Relaxed crystal structures

MgFeP (P-62m), relaxed in r2SCAN:
{"group": "P-62m", "cell": {"a": 6.231, "c": 3.786}, "sites": [["Mg", "3f", 0.4242, 0, 0], ["Fe", "3g", 0.7705, 0, 0.5], ["P", "1a", 0, 0, 0], ["P", "2d", "1/3", "2/3", 0.5]]}

FeCoP (P-62m), relaxed in r2SCAN:
{"group": "P-62m", "cell": {"a": 5.699, "c": 3.44}, "sites": [["Fe", "3f", 0.4004, 0, 0], ["Co", "3g", 0.742, 0, 0.5], ["P", "1a", 0, 0, 0], ["P", "2d", "1/3", "2/3", 0.5]]}
